Relaxed structures from a DFT study of the aqueous oxidation of the Si-Si bond of SiH2(OH)-SiH2F (a cluster model of silicon) by HO2⁻; 3 further explicit waters, multistep oxidation

They can include metastable forms and fragments. Learned potentials proposed many of the starting structures.

The reactants' complex (1 F, 12 H, 6 O and 2 Si atoms, charge -1, singlet), relaxed in B3LYP-D4 in a continuum of water:
21
pbc="F F F"
O 0.768 0.87 0.002
Si -0.007 0.801 1.423
Si -0.619 -1.381 2.091
F -1.056 -1.141 3.693
O 1.122 -1.524 -0.847
O -0.114 -2.026 -0.293
O -0.717 1.444 -2.09
O -1.909 -0.98 -1.95
O 3.052 2.195 -0.268
H 1.084 -0.546 -0.55
H 0.816 1.35 2.549
H -1.266 1.615 1.423
H 0.462 -2.386 2.228
H -1.864 -1.975 1.546
H -0.808 -1.684 -0.934
H -0.14 1.288 -1.278
H -1.288 2.191 -1.86
H -1.896 -1.385 -2.831
H -1.538 -0.065 -2.075
H 2.197 1.689 -0.144
H 3.724 1.651 0.168

The products' complex (1 F, 12 H, 6 O and 2 Si atoms, charge -1, singlet), relaxed in B3LYP-D4 in a continuum of water:
21
pbc="F F F"
O -1.948 -1.462 0.366
Si -1.678 -0.872 -1.151
Si 0.214 1.63 -1.386
F 0.713 3.329 -1.5
O -0.45 1.937 0.151
O -0.244 -0.106 -1.259
O -0.821 0.167 2.194
O 1.84 -1.562 -0.313
O 1.59 -1.181 2.379
H -0.358 2.864 0.419
H -1.701 -2.059 -2.041
H -2.769 0.061 -1.544
H 1.641 1.236 -1.506
H -0.662 1.836 -2.571
H 1.733 -1.34 1.411
H 0.052 -0.273 2.33
H -0.646 0.859 1.51
H 1.675 -2.483 -0.564
H 1.081 -1.049 -0.697
H -1.601 -0.901 1.115
H 2.338 -0.63 2.657

An intermediate (1 F, 12 H, 6 O and 2 Si atoms, charge -1, singlet), relaxed in B3LYP-D4 in a continuum of water:
21
pbc="F F F"
O 0.376 -1.47 1.05
Si 1.833 -0.761 0.6
Si 1.652 1.234 -0.659
F 3.173 1.812 0.063
O 0.091 -0.271 -2.355
O 0.006 0.837 -1.418
O -2.334 0.956 -0.143
O -1.411 0.129 2.261
O -1.268 -2.207 -0.989
H -0.451 -0.975 -1.91
H 2.549 -1.842 -0.136
H 2.626 -0.521 1.845
H 0.913 2.404 -0.091
H 2.276 1.284 -2.013
H -1.798 0.519 1.433
H -2.64 1.872 -0.219
H -0.252 -0.883 1.555
H -1.475 0.922 -0.651
H -0.996 0.873 2.723
H -2.154 -1.885 -0.76
H -0.718 -2.027 -0.187
